Relaxed crystal structures

NaBa4Ga2B8O18Br3 (P42nm), relaxed in r2SCAN:
{"group": "P4_2nm", "cell": {"a": 12.259, "c": 6.899}, "sites": [["Na", "2a", 0, 0, 0.0081], ["Ba", "8d", 0.02, 0.2738, 0.3461], ["Ga", "4c", 0.206, 0.206, 0.8419], ["B", "4c", 0.2706, 0.2706, 0.2166], ["B", "4c", 0.3207, 0.3207, 0.5427], ["B", "8d", 0.0325, 0.7688, 0.806], ["O", "4c", 0.1997, 0.1997, 0.1075], ["O", "4c", 0.2517, 0.2517, 0.4241], ["O", "4c", 0.3054, 0.3054, 0.7472], ["O", "8d", 0.0591, 0.8031, 0.9913], ["O", "8d", 0.0716, 0.2408, 0.7422], ["O", "8d", 0.1131, 0.7467, 0.6729], ["Br", "2a", 0, 0, 0.4258], ["Br", "4b", 0, 0.5, 0.0769]]}

NaBa4Al2B8O18Cl3 (P42nm), relaxed in r2SCAN:
{"group": "P4_2nm", "cell": {"a": 12.112, "c": 6.845}, "sites": [["Na", "2a", 0, 0, 0.0209], ["Ba", "8d", 0.0196, 0.2788, 0.3478], ["Al", "4c", 0.2053, 0.2053, 0.841], ["B", "4c", 0.27, 0.27, 0.2136], ["B", "4c", 0.3188, 0.3188, 0.5458], ["B", "8d", 0.0313, 0.768, 0.8092], ["O", "4c", 0.2007, 0.2007, 0.0975], ["O", "4c", 0.2496, 0.2496, 0.4223], ["O", "4c", 0.3013, 0.3013, 0.7498], ["O", "8d", 0.0599, 0.8009, 0.9959], ["O", "8d", 0.0749, 0.2405, 0.7506], ["O", "8d", 0.1117, 0.7462, 0.673], ["Cl", "2a", 0, 0, 0.409], ["Cl", "4b", 0, 0.5, 0.0797]]}

NaSr4Al2B8O18Cl3 (P42nm), relaxed in r2SCAN:
{"group": "P4_2nm", "cell": {"a": 11.832, "c": 6.635}, "sites": [["Na", "2a", 0, 0, 0.0182], ["Sr", "8d", 0.0158, 0.2747, 0.3477], ["Al", "4c", 0.2019, 0.2019, 0.8373], ["B", "4c", 0.2617, 0.2617, 0.2138], ["B", "4c", 0.3165, 0.3165, 0.5498], ["B", "8d", 0.0347, 0.7619, 0.8031], ["O", "4c", 0.1889, 0.1889, 0.1009], ["O", "4c", 0.2437, 0.2437, 0.4289], ["O", "4c", 0.3024, 0.3024, 0.7617], ["O", "8d", 0.0608, 0.7966, 0.9963], ["O", "8d", 0.0723, 0.2423, 0.7343], ["O", "8d", 0.118, 0.7365, 0.6667], ["Cl", "2a", 0, 0, 0.4186], ["Cl", "4b", 0, 0.5, 0.0439]]}

NaBa4Sc2B8O18Cl3 (P42nm), relaxed in r2SCAN:
{"group": "P4_2nm", "cell": {"a": 12.4, "c": 6.826}, "sites": [["Na", "2a", 0, 0, 0.0201], ["Ba", "8d", 0.0171, 0.279, 0.3388], ["Sc", "4c", 0.2042, 0.2042, 0.8294], ["B", "4c", 0.2616, 0.2616, 0.2248], ["B", "4c", 0.3227, 0.3227, 0.5427], ["B", "8d", 0.0411, 0.763, 0.7963], ["O", "4c", 0.1907, 0.1907, 0.1199], ["O", "4c", 0.2495, 0.2495, 0.438], ["O", "4c", 0.3123, 0.3123, 0.7498], ["O", "8d", 0.0619, 0.802, 0.9822], ["O", "8d", 0.0612, 0.2466, 0.7299], ["O", "8d", 0.1242, 0.7364, 0.6717], ["Cl", "2a", 0, 0, 0.4111], ["Cl", "4b", 0, 0.5, 0.0636]]}

NaBa4Y2B8O18Cl3 (P42nm), relaxed in r2SCAN:
{"group": "P4_2nm", "cell": {"a": 12.582, "c": 6.814}, "sites": [["Na", "2a", 0, 0, 0.0309], ["Ba", "8d", 0.0151, 0.2799, 0.3313], ["Y", "4c", 0.2037, 0.2037, 0.8239], ["B", "4c", 0.2556, 0.2556, 0.2364], ["B", "4c", 0.3258, 0.3258, 0.5423], ["B", "8d", 0.0473, 0.7596, 0.7881], ["O", "4c", 0.1838, 0.1838, 0.1415], ["O", "4c", 0.25, 0.25, 0.4521], ["O", "4c", 0.3203, 0.3203, 0.7501], ["O", "8d", 0.0629, 0.8028, 0.9728], ["O", "8d", 0.052, 0.2513, 0.7161], ["O", "8d", 0.1329, 0.7295, 0.6739], ["Cl", "2a", 0, 0, 0.4231], ["Cl", "4b", 0, 0.5, 0.0511]]}

NaBa4Y2B8O18IBr2 (P42nm), relaxed in r2SCAN:
{"group": "P4_2nm", "cell": {"a": 12.74, "c": 6.831}, "sites": [["Na", "2a", 0, 0, -0.0089], ["Ba", "8d", 0.018, 0.2765, 0.3294], ["Y", "4c", 0.2063, 0.2063, 0.8201], ["B", "4c", 0.2598, 0.2598, 0.2346], ["B", "4c", 0.3281, 0.3281, 0.5416], ["B", "8d", 0.0452, 0.7619, 0.7891], ["O", "4c", 0.1889, 0.1889, 0.1386], ["O", "4c", 0.2533, 0.2533, 0.4502], ["O", "4c", 0.3219, 0.3219, 0.7486], ["O", "8d", 0.0615, 0.8056, 0.973], ["O", "8d", 0.0535, 0.2509, 0.7205], ["O", "8d", 0.1297, 0.7339, 0.6739], ["I", "2a", 0, 0, 0.4744], ["Br", "4b", 0, 0.5, 0.0536]]}

NaBa4Be2Ti2B6O18Cl3 (P42nm), relaxed in PBEsol:
{"group": "P4_2nm", "cell": {"a": 12.342, "c": 6.706}, "sites": [["Na", "2a", 0, 0, 0.0206], ["Ba", "8d", 0.0181, 0.2823, 0.3444], ["Ti", "4c", 0.1983, 0.1983, 0.8193], ["Be", "4c", 0.2573, 0.2573, 0.2127], ["B", "4c", 0.3116, 0.3116, 0.5472], ["B", "8d", 0.0449, 0.7577, 0.8027], ["O", "4c", 0.1799, 0.1799, 0.0782], ["O", "4c", 0.2377, 0.2377, 0.4512], ["O", "4c", 0.3021, 0.3021, 0.7658], ["O", "8d", 0.0707, 0.7927, 0.9934], ["O", "8d", 0.0622, 0.2397, 0.74], ["O", "8d", 0.1192, 0.7252, 0.6679], ["Cl", "2a", 0, 0, 0.4121], ["Cl", "4b", 0, 0.5, 0.07]]}

NaBa4Be2Ti2B6O18Cl3 (P42nm), relaxed in PBEsol:
{"group": "P4_2nm", "cell": {"a": 12.19, "c": 6.915}, "sites": [["Na", "2a", 0, 0, 0.0203], ["Ba", "8d", 0.0212, 0.28, 0.34], ["Ti", "4c", 0.2072, 0.2072, 0.8283], ["B", "4c", 0.2688, 0.2688, 0.2189], ["Be", "4c", 0.3232, 0.3232, 0.5399], ["B", "8d", 0.0314, 0.7643, 0.8039], ["O", "4c", 0.1999, 0.1999, 0.0891], ["O", "4c", 0.2433, 0.2433, 0.4162], ["O", "4c", 0.3062, 0.3062, 0.7704], ["O", "8d", 0.0481, 0.8009, 0.9868], ["O", "8d", 0.0735, 0.2507, 0.7299], ["O", "8d", 0.1142, 0.7432, 0.6726], ["Cl", "2a", 0, 0, 0.4043], ["Cl", "4b", 0, 0.5, 0.0659]]}

NaBa4Be2Zr2B6O18Cl3 (P42nm), relaxed in r2SCAN:
{"group": "P4_2nm", "cell": {"a": 12.486, "c": 6.844}, "sites": [["Na", "2a", 0, 0, 0.0235], ["Ba", "8d", 0.0197, 0.2806, 0.333], ["Zr", "4c", 0.2054, 0.2054, 0.8156], ["B", "4c", 0.263, 0.263, 0.2327], ["Be", "4c", 0.3273, 0.3273, 0.5459], ["B", "8d", 0.0384, 0.7621, 0.8005], ["O", "4c", 0.1951, 0.1951, 0.1062], ["O", "4c", 0.2436, 0.2436, 0.4386], ["O", "4c", 0.3123, 0.3123, 0.7762], ["O", "8d", 0.0494, 0.8039, 0.982], ["O", "8d", 0.0621, 0.2543, 0.7209], ["O", "8d", 0.1234, 0.7365, 0.6813], ["Cl", "2a", 0, 0, 0.4163], ["Cl", "4b", 0, 0.5, 0.0549]]}

NaBa4Be2Zr2B6O18Cl3 (P42nm), relaxed in PBEsol:
{"group": "P4_2nm", "cell": {"a": 12.442, "c": 6.762}, "sites": [["Na", "2a", 0, 0, 0.0272], ["Ba", "8d", 0.019, 0.2818, 0.3323], ["Zr", "4c", 0.2049, 0.2049, 0.8109], ["B", "4c", 0.2609, 0.2609, 0.233], ["Be", "4c", 0.3268, 0.3268, 0.5484], ["B", "8d", 0.0394, 0.7603, 0.8009], ["O", "4c", 0.1928, 0.1928, 0.1049], ["O", "4c", 0.2416, 0.2416, 0.443], ["O", "4c", 0.3125, 0.3125, 0.7817], ["O", "8d", 0.0499, 0.803, 0.9847], ["O", "8d", 0.0613, 0.256, 0.719], ["O", "8d", 0.1252, 0.7337, 0.6813], ["Cl", "2a", 0, 0, 0.4217], ["Cl", "4b", 0, 0.5, 0.0542]]}

NaSr4Sc2B8O18ICl2 (P42nm), relaxed in r2SCAN:
{"group": "P4_2nm", "cell": {"a": 12.183, "c": 6.535}, "sites": [["Na", "2a", 0, 0, 0.0072], ["Sr", "8d", 0.0139, 0.2831, 0.3307], ["Sc", "4c", 0.2015, 0.2015, 0.8161], ["B", "4c", 0.2531, 0.2531, 0.2257], ["B", "4c", 0.3217, 0.3217, 0.5483], ["B", "8d", 0.0442, 0.754, 0.7905], ["O", "4c", 0.1801, 0.1801, 0.122], ["O", "4c", 0.2448, 0.2448, 0.4494], ["O", "4c", 0.3141, 0.3141, 0.7646], ["O", "8d", 0.0625, 0.7982, 0.9827], ["O", "8d", 0.0584, 0.2585, 0.7169], ["O", "8d", 0.1312, 0.725, 0.6673], ["I", "2a", 0, 0, 0.4854], ["Cl", "4b", 0, 0.5, 0.0319]]}

NaBa4Be2Zr2B6O18ICl2 (P42nm), relaxed in r2SCAN:
{"group": "P4_2nm", "cell": {"a": 12.565, "c": 6.761}, "sites": [["Na", "2a", 0, 0, 0.002], ["Ba", "8d", 0.0206, 0.286, 0.3289], ["Zr", "4c", 0.2062, 0.2062, 0.8062], ["B", "4c", 0.2635, 0.2635, 0.231], ["Be", "4c", 0.3288, 0.3288, 0.5471], ["B", "8d", 0.0379, 0.761, 0.801], ["O", "4c", 0.1966, 0.1966, 0.1022], ["O", "4c", 0.2443, 0.2443, 0.441], ["O", "4c", 0.3129, 0.3129, 0.779], ["O", "8d", 0.049, 0.8049, 0.983], ["O", "8d", 0.062, 0.26, 0.7245], ["O", "8d", 0.1231, 0.7362, 0.6813], ["I", "2a", 0, 0, 0.4815], ["Cl", "4b", 0, 0.5, 0.0562]]}

KBa4Be2Ti2B6O18ICl2 (P42nm), relaxed in r2SCAN:
{"group": "P4_2nm", "cell": {"a": 12.498, "c": 6.781}, "sites": [["K", "2a", 0, 0, -0.0327], ["Ba", "8d", 0.0167, 0.286, 0.3424], ["Ti", "4c", 0.1948, 0.1948, 0.818], ["Be", "4c", 0.2566, 0.2566, 0.2094], ["B", "4c", 0.3066, 0.3066, 0.5438], ["B", "8d", 0.048, 0.7563, 0.8035], ["O", "4c", 0.1806, 0.1806, 0.075], ["O", "4c", 0.2349, 0.2349, 0.4447], ["O", "4c", 0.2965, 0.2965, 0.7597], ["O", "8d", 0.0766, 0.7869, 0.9926], ["O", "8d", 0.0585, 0.2381, 0.7467], ["O", "8d", 0.1203, 0.7255, 0.6677], ["I", "2a", 0, 0, 0.4543], ["Cl", "4b", 0, 0.5, 0.0734]]}

KBa4Be4Nb2O6(BO3)4ICl2 (P42nm), relaxed in r2SCAN:
{"group": "P4_2nm", "cell": {"a": 12.667, "c": 6.698}, "sites": [["K", "2a", 0, 0, -0.0092], ["Ba", "8d", 0.0176, 0.2899, 0.3326], ["Nb", "4c", 0.1987, 0.1987, 0.7812], ["Be", "4c", 0.2551, 0.2551, 0.2145], ["Be", "4c", 0.3151, 0.3151, 0.5441], ["B", "8d", 0.0459, 0.7519, 0.8033], ["O", "4c", 0.1832, 0.1832, 0.0554], ["O", "4c", 0.2282, 0.2282, 0.458], ["O", "4c", 0.3006, 0.3006, 0.7866], ["O", "8d", 0.0639, 0.7887, 0.9903], ["O", "8d", 0.0589, 0.2529, 0.7319], ["O", "8d", 0.123, 0.7214, 0.6761], ["I", "2a", 0, 0, 0.4822], ["Cl", "4b", 0, 0.5, 0.0628]]}

KBa4Be4V2O6(BO3)4ICl2 (P42nm), relaxed in PBEsol:
{"group": "P4_2nm", "cell": {"a": 12.366, "c": 6.866}, "sites": [["K", "2a", 0, 0, -0.0231], ["Ba", "8d", 0.0238, 0.2877, 0.3465], ["V", "4c", 0.1997, 0.1997, 0.8174], ["Be", "4c", 0.2636, 0.2636, 0.2118], ["Be", "4c", 0.3098, 0.3098, 0.537], ["B", "8d", 0.0389, 0.757, 0.8081], ["O", "4c", 0.1867, 0.1867, 0.0576], ["O", "4c", 0.2298, 0.2298, 0.4269], ["O", "4c", 0.2946, 0.2946, 0.7786], ["O", "8d", 0.0612, 0.7861, 0.9942], ["O", "8d", 0.0705, 0.2425, 0.741], ["O", "8d", 0.112, 0.7309, 0.6687], ["I", "2a", 0, 0, 0.4591], ["Cl", "4b", 0, 0.5, 0.0796]]}

NaBa4Sc2B8O18ICl2 (P42nm), relaxed in r2SCAN:
{"group": "P4_2nm", "cell": {"a": 12.474, "c": 6.773}, "sites": [["Na", "2a", 0, 0, 0.0015], ["Ba", "8d", 0.0184, 0.2845, 0.3354], ["Sc", "4c", 0.2053, 0.2053, 0.8246], ["B", "4c", 0.263, 0.263, 0.2238], ["B", "4c", 0.3242, 0.3242, 0.5437], ["B", "8d", 0.04, 0.7623, 0.7968], ["O", "4c", 0.1926, 0.1926, 0.1179], ["O", "4c", 0.2511, 0.2511, 0.439], ["O", "4c", 0.3135, 0.3135, 0.7519], ["O", "8d", 0.061, 0.8034, 0.9827], ["O", "8d", 0.0619, 0.2521, 0.7337], ["O", "8d", 0.1231, 0.7369, 0.6713], ["I", "2a", 0, 0, 0.4729], ["Cl", "4b", 0, 0.5, 0.0649]]}

NaBa4Be2Zr2B6O18ICl2 (P42nm), relaxed in PBEsol:
{"group": "P4_2nm", "cell": {"a": 12.513, "c": 6.679}, "sites": [["Na", "2a", 0, 0, 0.0052], ["Ba", "8d", 0.0198, 0.287, 0.3287], ["Zr", "4c", 0.2057, 0.2057, 0.801], ["B", "4c", 0.2615, 0.2615, 0.2309], ["Be", "4c", 0.3284, 0.3284, 0.5498], ["B", "8d", 0.0387, 0.7594, 0.8012], ["O", "4c", 0.1944, 0.1944, 0.1009], ["O", "4c", 0.2424, 0.2424, 0.4453], ["O", "4c", 0.3131, 0.3131, 0.7847], ["O", "8d", 0.0493, 0.8041, 0.9857], ["O", "8d", 0.0615, 0.262, 0.7227], ["O", "8d", 0.1248, 0.7336, 0.6812], ["I", "2a", 0, 0, 0.4886], ["Cl", "4b", 0, 0.5, 0.0563]]}
